Relaxed structures from a DFT study of these cases:
- an O vacancy with added S near the interface of amorphous Al2O3 on amorphous InGaZnO4
- an O vacancy near the interface of amorphous Al2O3 on amorphous InGaZnO4

They can include metastable forms and reference structures, such as a clean host or a free molecule. Learned potentials proposed many of the starting structures, and made any amorphous part.

A periodic cell (Al52Ga20In20O157SZn20, charge +2), relaxed in r2SCAN:
270
Lattice="11 0 0 0 11 0 0 0 25.6374" pbc="T T T"
O 7.605 9.419 0.11
O 0.186 9.925 0.209
Ga 8.371 3.662 0.265
In 2.555 3.909 0.456
Zn 6.796 0.101 0.601
Zn 3.549 0.51 0.65
O 8.989 5.255 1.029
O 5.687 3.029 1.123
Ga 5.648 4.915 1.128
O 3.887 5.46 1.134
In 10.911 6.077 1.065
In 3.316 7.487 1.071
O 1.258 7.736 1.102
In 9.367 9.009 1.115
O 3.038 2.176 1.609
O 9.118 2.591 1.594
O 3.305 9.734 1.57
O 0.432 0.905 1.737
Zn 0.027 2.839 1.653
S 6.139 8.057 1.814
Zn 1.429 9.805 1.773
O 0.973 4.452 2.128
O 5.693 0.27 2.201
Ga 5.851 2.034 2.597
O 9.744 7.415 2.552
O 8.863 10.475 2.601
O 6.51 5.179 2.72
O 4.683 7.642 2.76
Zn 8.388 5.811 2.879
Ga 10.439 0.259 3.143
Ga 2.942 1.972 3.418
In 4.432 9.906 3.355
Zn 8.884 2.884 3.485
O 0.49 9.678 3.494
O 1.418 6.723 3.624
O 7.224 1.989 3.804
O 4.681 2.624 3.914
Ga 1.491 4.855 3.886
Ga 10.978 7.859 3.875
O 2.989 0.288 4.098
Zn 5.249 4.759 4.071
O 9.321 4.573 4.22
O 1.72 2.966 4.313
Zn 3.254 6.98 4.362
In 7.692 10.983 4.367
O 10.091 1.431 4.512
O 3.385 5.08 4.471
O 6.083 9.679 4.583
O 3.25 8.742 5.005
Zn 1.764 10.037 4.974
O 8.047 6.906 5.228
Ga 5.778 2.365 5.526
In 6.349 7.927 5.5
Zn 0.154 2.859 5.578
O 6.264 4.172 5.628
O 10.897 7.982 5.679
O 0.949 4.839 5.774
O 8.976 10.067 5.763
In 8.404 4.931 6.022
O 6.859 1.017 6.111
O 4.889 6.719 6.236
In 2.852 3.893 6.263
O 4.189 2.194 6.562
Zn 0.465 6.412 6.714
In 9.063 8.183 6.746
O 1.03 10.629 6.698
In 9.965 0.515 6.876
Zn 2.784 0.824 7.065
O 1.512 2.444 7.117
O 9.751 2.64 7.052
In 3.738 8.243 7.058
O 4.205 10.302 7.346
Zn 5.671 5.231 7.436
O 9.631 6.172 7.441
O 6.989 8.667 7.535
O 1.796 7.604 7.667
In 6.439 10.809 7.718
O 7.508 4.455 7.861
Ga 0.902 9.244 7.93
O 3.966 4.402 7.959
O 8.456 0.348 8.397
In 8.073 2.538 8.536
Ga 4.385 2.655 8.549
O 10.187 8.896 8.506
O 6.055 1.86 8.667
In 0.287 3.055 8.739
O 3.355 1.091 9.102
Zn 8.678 5.493 9.066
O 4.204 8.283 9.139
O 10.959 0.978 9.181
O 5.881 6.07 9.258
Ga 3.927 10.176 9.284
O 1.975 9.708 9.393
In 6.328 8.097 9.585
O 9.517 3.792 9.665
Zn 2.231 7.593 9.702
O 5.799 10.314 9.779
Zn 1.63 0.537 10.001
O 1.665 3.901 10.017
Ga 9.986 7.926 10.129
O 8.299 7.097 10.163
In 9.415 0.194 10.383
O 4.507 3.401 10.375
Ga 4.689 5.261 10.373
O 0.463 6.92 10.422
Zn 6.072 1.277 10.559
O 7.967 1.721 10.629
O 3.187 6.356 10.812
Ga 2.86 3.019 11.192
O 9.74 9.357 11.287
O 2.144 1.397 11.603
In 1.186 5.316 11.642
In 9.168 3.014 11.723
O 3.436 9.359 11.774
O 5.434 5.896 12.029
Zn 7.499 6.375 11.979
Ga 4.256 7.49 11.977
O 5.934 8.439 12
O 5.23 1.181 12.244
O 10.117 0.982 12.313
O 0.001 3.617 12.326
O 8.16 4.667 12.446
Zn 5.037 10.289 12.433
O 2.8 4.181 12.593
Ga 0.866 1.265 12.895
Ga 9.81 8.97 13.11
O 8.33 7.783 13.247
Ga 2.293 9.123 13.25
Zn 4.358 4.842 13.433
O 0.545 8.297 13.396
O 3.24 7.379 13.478
O 0.493 5.634 13.634
Ga 6.004 1.999 13.661
O 7.877 2.193 13.713
Ga 6.714 8.447 13.813
O 1.515 10.77 13.782
O 5.907 3.802 13.976
Al 0.022 4.001 14.12
Al 7.738 4.114 14.07
O 6.282 10.208 14.082
O 0.623 2.29 14.38
Al 0.621 7.013 14.636
O 9.519 10.022 14.589
In 9.358 1.131 14.827
O 9.381 3.842 14.897
O 7.431 5.629 15.045
O 3.103 9.275 15.054
O 5.705 7.636 15.233
O 4.111 5.71 15.3
Al 3.62 7.541 15.293
O 5.347 1.471 15.351
Al 1.911 10.483 15.522
O 10.201 7.297 15.629
O 3.037 3.388 15.732
O 1.963 6.791 15.71
Al 6.199 10.954 15.683
Al 5.795 5.749 15.834
O 0.676 4.258 15.955
Al 2.444 5.054 16.026
Al 8.64 6.533 16.029
Al 1.355 2.513 16.065
Al 9.816 9.037 16.107
O 7.839 0.359 16.232
O 2.212 1.003 16.264
Al 4.58 2.787 16.349
O 8.148 8.287 16.317
O 0.485 9.713 16.311
O 10.478 1.906 16.578
Al 9.737 3.599 16.71
O 5.707 4.142 16.75
O 5.524 9.783 16.8
Al 6.492 8.245 16.934
O 8.902 5.2 17.208
O 8.026 2.873 17.277
O 3.931 7.693 17.267
O 6.611 6.417 17.388
Al 7.222 4.398 17.635
O 2.738 10.213 17.721
Al 7.876 1.206 17.782
O 2.489 5.222 17.803
Al 4.175 9.334 17.835
O 4.266 1.974 17.873
O 1.526 2.609 18.022
Al 1 9.625 18.015
Al 2.619 1.081 18.099
Al 2.698 6.891 18.295
O 10.143 9.129 18.429
O 10.315 3.567 18.501
O 1.348 7.988 18.523
O 6.449 0.595 18.634
Al 10.856 1.816 18.608
Al 1.163 4.321 18.655
O 6.715 8.534 18.714
O 0.837 0.22 18.804
O 9.285 0.86 18.773
O 0.132 5.776 18.926
Al 9.446 5.095 19.204
Al 7.191 6.829 19.158
Al 10.684 7.481 19.235
O 8.934 6.884 19.306
Al 5.076 1.587 19.426
O 7.428 4.807 19.352
O 4.535 9.39 19.635
Al 9.464 10.314 19.595
Al 6.361 10.024 19.763
O 3.313 0.958 19.854
O 3.436 6.765 19.91
O 1.934 4.239 20.331
O 0.44 1.933 20.413
O 5.896 2.9 20.438
O 5.939 6.458 20.387
O 7.979 10.184 20.463
Al 0.956 0.206 20.681
Al 4.813 7.819 20.721
Al 6.136 4.704 20.813
O 5.556 0.424 20.859
O 9.706 4.751 20.934
O 2.091 9.762 20.857
Al 3.738 10.56 20.889
O 0.069 7.529 20.972
O 10.435 10.353 21.026
Al 2.926 5.529 21.065
Al 1.292 3.007 21.449
O 6.154 8.851 21.485
Al 6.58 1.735 21.734
O 4.371 4.72 21.779
Al 0.003 5.815 21.773
Al 1.627 8.177 21.76
O 1.754 6.294 22.129
O 3.62 8.087 22.064
Al 7.594 9.65 22.096
O 8.212 2.414 22.188
Al 8.837 4.239 22.401
O 7.115 4.912 22.378
O 0.969 0.475 22.495
O 2.672 2.452 22.49
O 0.41 3.98 22.59
O 3.831 10.93 22.699
Al 10.575 10.248 22.821
Al 4.113 3.365 22.898
O 9.036 9.074 22.945
O 7.063 0.181 22.968
O 5.556 2.339 23.083
O 9.76 5.951 23.074
O 0.724 8.87 23.25
Al 2.433 0.837 23.285
Al 5.359 10.94 23.611
Al 9.271 7.481 23.742
Al 4.116 8.055 23.713
Al 8.597 1.64 23.772
Al 6.584 5.763 23.849
O 9.957 0.531 24.111
O 9.295 3.527 24.161
O 5.35 9.271 24.212
Al 0.086 3.9 24.282
O 5.207 6.785 24.315
O 7.624 7.138 24.26
O 4.071 3.498 24.657
O 2.753 8.129 24.776
O 2.111 0.503 24.948
Al 5.69 2.57 24.979
Al 0.946 8.439 24.993
O 7.477 1.944 25.141
Al 6.448 8.19 25.09
O 5.152 0.798 25.151
O 6.672 4.552 25.158
O 1.017 5.114 25.152
O 10.232 7.66 25.212
O 0.553 2.556 25.328
Al 0.384 0.735 25.454

A periodic cell (Al52Ga20In20O157SZn20), relaxed in r2SCAN:
270
Lattice="11 0 0 0 11 0 0 0 25.6374" pbc="T T T"
O 0.294 9.929 0.224
Ga 8.366 3.734 0.3
In 2.594 3.947 0.498
Zn 7.038 0.305 0.726
Zn 3.592 0.53 0.683
In 9.405 9.076 1.022
O 9.022 5.285 1.135
In 3.556 7.54 1.13
O 1.393 7.732 1.141
O 5.821 3.18 1.185
Ga 5.732 5.155 1.177
O 3.889 5.424 1.225
In 10.972 6.143 1.172
S 6.204 7.512 1.234
O 9.093 2.622 1.619
O 3.324 9.83 1.637
O 0.4 0.953 1.743
O 3.088 2.195 1.657
Zn 10.998 2.888 1.659
Zn 1.442 9.684 1.854
O 0.965 4.463 2.173
O 5.837 0.271 2.331
O 8.745 10.581 2.428
O 9.637 7.543 2.508
Ga 5.765 2.094 2.61
O 6.36 5.325 3.003
Zn 8.434 5.805 2.974
Ga 10.316 0.294 3.068
O 4.132 7.635 3.193
Ga 2.794 1.996 3.449
Zn 8.817 2.859 3.516
O 0.353 9.721 3.497
In 4.194 9.826 3.553
O 0.982 6.673 3.73
O 7.134 2.062 3.848
O 4.552 2.626 3.931
Ga 1.278 4.83 3.998
Ga 10.691 7.973 3.97
Zn 4.923 4.641 4.118
In 7.318 10.876 4.117
O 2.845 0.335 4.182
In 5.985 7.277 4.234
O 1.546 2.961 4.347
O 9.343 4.52 4.277
Zn 2.763 7.081 4.406
O 10.053 1.428 4.488
O 5.962 9.345 4.479
O 3.135 5.139 4.63
O 7.889 6.852 4.963
Zn 1.523 10.181 5.061
O 2.877 8.826 5.204
Ga 5.664 2.361 5.55
O 8.713 10.026 5.461
O 6.128 4.16 5.63
Zn 0.074 2.917 5.679
O 10.61 8.111 5.772
O 6.529 0.824 5.941
O 0.797 4.876 5.935
In 8.238 4.951 5.971
O 5.03 6.788 6.111
In 9.708 0.51 6.483
In 2.733 4.032 6.454
O 4.088 2.304 6.625
In 8.606 8.202 6.565
Zn 0.24 6.522 6.747
O 0.766 10.732 6.759
O 9.675 2.593 7.032
In 3.886 8.273 6.958
Zn 2.702 0.896 7.13
O 1.449 2.49 7.196
O 4.115 10.374 7.343
Zn 5.624 5.362 7.384
O 9.352 6.292 7.38
O 1.701 7.652 7.628
In 6.319 10.793 7.692
O 7.419 4.417 7.827
O 6.993 8.777 7.79
Ga 0.779 9.269 7.915
O 3.969 4.493 8.073
O 8.397 0.384 8.157
In 8.065 2.538 8.533
O 6.051 1.858 8.647
Ga 4.382 2.687 8.578
O 10.086 9.035 8.652
In 0.221 3.027 8.823
Zn 8.521 5.508 9.039
O 3.302 1.144 9.14
O 4.173 8.296 9.067
O 5.908 6.096 9.262
Ga 3.845 10.188 9.257
O 1.923 9.741 9.361
O 10.917 1.108 9.58
Zn 2.225 7.567 9.581
O 9.428 3.801 9.658
In 6.296 8.123 9.665
O 5.678 10.366 9.829
O 1.686 3.88 10.012
In 9.331 10.904 10.004
Zn 1.619 0.498 10.127
O 8.297 7.058 10.239
Ga 9.968 7.891 10.161
Ga 4.672 5.264 10.323
O 4.535 3.396 10.398
O 0.463 6.899 10.386
Zn 6.095 1.255 10.558
O 8.048 1.502 10.591
O 3.186 6.388 10.768
Ga 2.874 2.992 11.201
O 9.741 9.358 11.326
In 1.201 5.311 11.602
O 2.18 1.384 11.701
In 9.191 2.835 11.732
O 3.408 9.358 11.794
O 5.433 5.911 12.002
Zn 7.525 6.27 11.978
Ga 4.232 7.493 11.959
O 5.913 8.463 11.967
O 5.221 1.209 12.243
O 10.96 3.664 12.268
O 8.129 4.531 12.399
Zn 5.031 10.31 12.379
O 2.838 4.222 12.543
O 10.119 1.049 12.761
Ga 0.938 1.268 13.033
Ga 9.813 8.944 13.13
O 8.328 7.737 13.236
Ga 2.313 9.125 13.297
Zn 4.364 4.881 13.423
O 0.571 8.286 13.405
O 3.274 7.367 13.497
O 0.6 5.618 13.642
Ga 5.947 2.033 13.677
O 7.802 2.182 13.759
Ga 6.717 8.435 13.768
O 1.558 10.755 13.888
O 5.886 3.836 14.021
Al 0.078 3.997 14.055
Al 7.767 4.058 14.059
O 6.286 10.192 14.057
O 0.999 2.509 14.339
Al 0.682 6.997 14.639
O 9.52 9.935 14.63
In 9.336 1.07 14.784
O 9.456 3.809 14.845
O 7.491 5.583 15.039
O 3.167 9.257 15.083
O 5.765 7.614 15.223
O 4.153 5.711 15.331
Al 3.679 7.527 15.312
O 5.341 1.452 15.369
O 10.252 7.251 15.62
Al 1.992 10.459 15.616
O 2.01 6.798 15.738
Al 6.218 10.938 15.659
O 3.102 3.418 15.819
Al 5.851 5.701 15.823
Al 8.687 6.499 16.025
Al 1.44 2.536 16.076
O 0.698 4.282 16.081
Al 2.483 5.068 16.073
Al 9.876 8.983 16.11
O 7.853 0.334 16.217
O 2.281 1.012 16.299
Al 4.629 2.776 16.394
O 8.219 8.241 16.361
O 0.533 9.674 16.353
O 10.564 1.888 16.482
Al 9.849 3.593 16.665
O 5.772 4.114 16.773
O 5.574 9.762 16.792
Al 6.545 8.221 16.927
O 8.102 2.839 17.244
O 8.961 5.17 17.195
O 3.996 7.684 17.288
O 6.664 6.394 17.378
Al 7.305 4.357 17.624
O 2.784 10.189 17.705
Al 7.928 1.181 17.765
O 2.559 5.23 17.848
Al 4.236 9.327 17.846
O 4.326 1.959 17.917
Al 2.674 1.075 18.129
O 1.578 2.599 18.053
Al 1.046 9.602 18.058
Al 2.772 6.894 18.329
O 10.357 3.536 18.495
O 10.213 9.109 18.493
O 6.513 0.57 18.637
Al 10.921 1.809 18.619
Al 1.194 4.324 18.633
O 1.414 7.971 18.564
O 9.358 0.839 18.737
O 6.772 8.517 18.708
O 0.904 0.216 18.815
O 0.16 5.768 18.892
Al 7.241 6.808 19.149
Al 9.494 5.069 19.207
O 7.501 4.773 19.34
O 8.981 6.861 19.332
Al 10.734 7.46 19.264
Al 5.148 1.554 19.458
O 4.591 9.378 19.635
Al 9.535 10.323 19.617
Al 6.422 9.999 19.772
O 3.361 0.928 19.884
O 3.503 6.764 19.941
O 1.93 4.265 20.341
O 0.492 1.933 20.43
O 5.995 6.427 20.372
O 6.002 2.854 20.451
O 8.043 10.211 20.467
Al 1.034 0.216 20.695
Al 4.886 7.804 20.739
Al 6.199 4.669 20.809
O 5.606 0.395 20.866
O 9.803 4.726 20.936
O 2.134 9.768 20.855
Al 3.805 10.525 20.936
O 0.151 7.497 20.994
O 10.505 10.378 21.047
Al 2.994 5.504 21.063
O 6.252 8.83 21.44
Al 1.341 3.012 21.465
O 4.428 4.641 21.696
Al 6.644 1.706 21.787
Al 0.106 5.786 21.791
Al 1.712 8.183 21.774
O 3.672 8.203 22.039
Al 7.657 9.665 22.094
O 8.297 2.394 22.226
O 1.86 6.294 22.156
O 7.211 4.89 22.342
Al 8.909 4.23 22.397
O 1.053 0.484 22.51
O 2.734 2.476 22.492
O 0.483 3.984 22.63
O 3.907 10.967 22.743
Al 10.661 10.269 22.845
Al 4.178 3.384 22.924
O 9.126 9.108 22.93
O 7.075 0.171 22.966
O 5.63 2.375 23.119
O 9.848 5.945 23.076
Al 2.507 0.875 23.308
O 0.805 8.868 23.271
Al 9.379 7.496 23.699
Al 4.199 7.977 23.685
Al 5.412 10.944 23.7
Al 8.713 1.711 23.835
Al 6.637 5.788 23.78
O 5.107 6.533 23.871
O 10.051 0.567 24.143
O 7.668 7.222 24.09
O 9.354 3.557 24.196
O 5.435 9.224 24.169
Al 0.139 3.947 24.326
O 4.096 3.481 24.686
O 2.876 8.136 24.808
O 2.178 0.555 24.967
Al 5.742 2.644 25.028
Al 1.072 8.425 25.022
Al 6.768 8.447 24.996
O 6.746 4.601 25.139
O 5.229 0.836 25.232
O 7.537 1.987 25.164
O 1.029 5.164 25.213
O 10.305 7.669 25.208
O 0.612 2.594 25.359
Al 0.463 0.759 25.494
O 7.811 9.742 25.533

A periodic cell (Al52Ga20In20O157SZn20, charge +1, net moment 1 μB), relaxed in r2SCAN:
270
Lattice="11 0 0 0 11 0 0 0 25.6374" pbc="T T T"
O 0.23 9.915 0.212
Ga 8.418 3.68 0.28
In 2.596 3.974 0.478
Zn 6.87 0.128 0.724
Zn 3.528 0.533 0.682
In 9.351 9.014 1.011
O 9.02 5.257 1.109
O 3.944 5.511 1.104
In 10.967 6.121 1.144
In 3.506 7.596 1.133
O 1.371 7.733 1.133
O 5.768 3.129 1.203
Ga 5.717 5.041 1.173
S 6.313 7.874 1.438
O 3.058 2.219 1.639
O 9.145 2.597 1.612
O 3.285 9.819 1.639
O 0.403 0.915 1.735
Zn 0.051 2.864 1.66
Zn 1.393 9.728 1.841
O 1.006 4.469 2.139
O 5.763 0.221 2.367
O 8.71 10.539 2.402
O 9.644 7.502 2.506
Ga 5.762 2.042 2.629
O 6.353 5.411 2.904
Zn 8.447 5.806 2.949
Ga 10.278 0.276 3.044
O 4.202 7.615 3.155
Ga 2.793 2.007 3.441
Zn 8.838 2.848 3.503
O 0.327 9.712 3.491
In 4.21 9.85 3.536
O 1.019 6.677 3.706
O 7.164 2.017 3.801
O 4.558 2.634 3.922
Ga 1.292 4.835 3.977
Ga 10.705 7.953 3.96
Zn 4.963 4.657 4.099
O 2.838 0.341 4.155
O 9.339 4.525 4.247
In 7.333 10.862 4.151
O 1.522 2.964 4.313
In 6.01 7.323 4.329
Zn 2.806 7.068 4.379
O 10.042 1.408 4.47
O 3.16 5.128 4.583
O 5.931 9.379 4.563
O 7.9 6.848 4.99
Zn 1.524 10.171 5.034
O 2.9 8.817 5.145
O 8.726 10.017 5.48
Ga 5.653 2.373 5.563
O 6.165 4.163 5.572
Zn 0.082 2.916 5.67
O 10.626 8.093 5.76
O 0.818 4.886 5.907
O 6.557 0.86 5.95
In 8.28 4.939 5.976
O 4.992 6.773 6.119
In 2.739 4.045 6.443
In 9.717 0.519 6.487
O 4.078 2.31 6.61
In 8.649 8.203 6.612
Zn 0.265 6.52 6.75
O 0.783 10.73 6.736
O 9.659 2.616 7
In 3.863 8.286 6.952
Zn 2.686 0.901 7.126
O 1.442 2.505 7.182
O 4.107 10.379 7.325
Zn 5.634 5.374 7.4
O 9.383 6.271 7.386
O 1.719 7.665 7.611
In 6.323 10.789 7.681
O 7.409 4.425 7.811
O 6.994 8.769 7.784
Ga 0.782 9.277 7.909
O 3.977 4.494 8.052
O 8.402 0.388 8.157
In 8.055 2.538 8.522
O 6.043 1.862 8.636
Ga 4.375 2.692 8.577
O 10.081 9.014 8.614
In 0.218 3.034 8.821
Zn 8.517 5.505 9.042
O 3.295 1.149 9.126
O 4.172 8.303 9.057
Ga 3.844 10.196 9.244
O 5.909 6.096 9.273
O 1.92 9.743 9.354
O 10.918 1.092 9.524
O 9.418 3.796 9.647
Zn 2.231 7.574 9.581
In 6.291 8.129 9.666
O 5.677 10.372 9.81
O 1.682 3.886 10.005
In 9.325 10.923 10.019
Zn 1.613 0.5 10.119
Ga 9.97 7.891 10.146
O 8.299 7.059 10.231
Ga 4.678 5.267 10.343
O 4.526 3.4 10.392
O 0.467 6.903 10.372
Zn 6.084 1.256 10.55
O 8.035 1.513 10.584
O 3.188 6.391 10.766
Ga 2.866 2.997 11.197
O 9.746 9.359 11.309
In 1.195 5.316 11.6
O 2.165 1.389 11.689
In 9.172 2.843 11.734
O 3.399 9.356 11.79
O 5.43 5.914 12.014
Zn 7.525 6.278 11.976
Ga 4.227 7.496 11.961
O 5.906 8.468 11.959
O 5.21 1.21 12.235
O 10.95 3.663 12.259
O 8.118 4.537 12.401
Zn 5.014 10.313 12.385
O 2.83 4.224 12.54
O 10.102 1.043 12.737
Ga 0.92 1.266 13.018
Ga 9.806 8.947 13.12
O 8.319 7.743 13.228
Ga 2.3 9.118 13.288
Zn 4.352 4.881 13.427
O 0.558 8.279 13.4
O 3.263 7.365 13.495
O 0.592 5.613 13.641
Ga 5.936 2.032 13.67
O 7.792 2.182 13.75
Ga 6.707 8.434 13.766
O 1.54 10.751 13.868
O 5.875 3.834 14.024
Al 0.064 3.993 14.05
Al 7.753 4.059 14.059
O 6.269 10.188 14.055
O 0.973 2.498 14.335
Al 0.669 6.994 14.637
O 9.509 9.933 14.626
In 9.321 1.066 14.775
O 9.443 3.804 14.845
O 7.482 5.58 15.046
O 3.151 9.256 15.081
O 5.754 7.613 15.224
O 4.14 5.71 15.331
Al 3.663 7.526 15.309
O 5.327 1.45 15.361
O 10.24 7.247 15.621
Al 1.968 10.457 15.593
O 1.996 6.795 15.739
Al 6.2 10.935 15.654
O 3.086 3.412 15.81
Al 5.838 5.7 15.822
Al 8.678 6.496 16.031
Al 1.427 2.528 16.068
O 0.683 4.273 16.08
Al 2.467 5.062 16.068
Al 9.863 8.979 16.107
O 7.835 0.332 16.214
O 2.266 1 16.292
O 0.525 9.665 16.345
Al 4.617 2.776 16.382
O 8.207 8.238 16.366
O 10.55 1.878 16.485
Al 9.84 3.587 16.663
O 5.758 4.112 16.772
O 5.567 9.764 16.8
Al 6.532 8.218 16.927
O 8.089 2.837 17.249
O 8.953 5.165 17.204
O 3.986 7.681 17.291
O 6.651 6.39 17.384
Al 7.29 4.355 17.622
O 2.776 10.187 17.723
Al 7.915 1.177 17.759
O 2.547 5.22 17.844
Al 4.226 9.323 17.847
O 4.314 1.955 17.905
O 1.568 2.583 18.049
Al 1.038 9.59 18.048
Al 2.664 1.065 18.117
Al 2.764 6.882 18.326
O 10.351 3.527 18.494
O 10.2 9.093 18.479
Al 10.907 1.794 18.606
Al 1.194 4.306 18.634
O 1.405 7.961 18.57
O 6.502 0.576 18.653
O 9.341 0.826 18.735
O 6.753 8.511 18.717
O 0.884 0.197 18.818
O 0.164 5.749 18.934
Al 7.233 6.802 19.146
Al 9.486 5.054 19.201
O 7.475 4.764 19.345
O 8.972 6.847 19.321
Al 10.722 7.449 19.259
Al 5.125 1.555 19.448
O 4.583 9.379 19.649
Al 9.519 10.304 19.603
Al 6.413 10 19.771
O 3.363 0.928 19.878
O 3.511 6.742 19.935
O 1.962 4.231 20.338
O 0.478 1.916 20.424
O 6.001 6.431 20.398
O 5.948 2.871 20.463
O 8.031 10.195 20.469
Al 1.001 0.196 20.691
Al 4.88 7.803 20.731
Al 6.2 4.677 20.81
O 5.612 0.396 20.888
O 9.762 4.713 20.935
O 2.124 9.755 20.871
Al 3.783 10.53 20.926
O 0.117 7.497 20.994
O 10.481 10.348 21.04
Al 2.989 5.494 21.069
Al 1.331 2.994 21.454
O 6.234 8.83 21.476
Al 6.639 1.716 21.739
O 4.429 4.675 21.784
Al 0.081 5.77 21.764
Al 1.678 8.16 21.766
O 3.663 8.136 22.046
O 1.83 6.279 22.134
Al 7.654 9.66 22.1
O 8.26 2.405 22.208
Al 8.901 4.214 22.412
O 7.173 4.87 22.379
O 1.007 0.468 22.51
O 2.709 2.452 22.504
O 0.463 3.964 22.607
O 3.868 10.955 22.729
Al 10.631 10.246 22.837
Al 4.165 3.332 22.916
O 9.107 9.086 22.942
O 7.153 0.203 22.993
O 5.571 2.23 23.119
O 9.855 5.925 23.069
Al 2.461 0.844 23.303
O 0.778 8.847 23.268
Al 5.407 0.069 23.647
Al 9.402 7.476 23.694
Al 4.17 8.124 23.692
Al 8.595 1.593 23.786
Al 6.659 5.774 23.819
O 9.991 0.529 24.133
O 7.733 7.149 24.137
O 5.404 9.351 24.143
O 9.331 3.554 24.183
O 5.305 6.849 24.159
Al 0.12 3.923 24.303
O 4.127 3.495 24.675
O 2.853 8.181 24.812
Al 6.565 8.247 24.88
O 2.134 0.519 24.962
Al 1.038 8.432 25.024
Al 5.726 2.604 25.062
O 7.503 1.988 25.162
O 6.715 4.618 25.19
O 1.037 5.141 25.181
O 10.306 7.643 25.211
O 5.2 0.827 25.266
O 0.585 2.57 25.338
Al 0.407 0.744 25.475
O 7.657 9.55 25.56
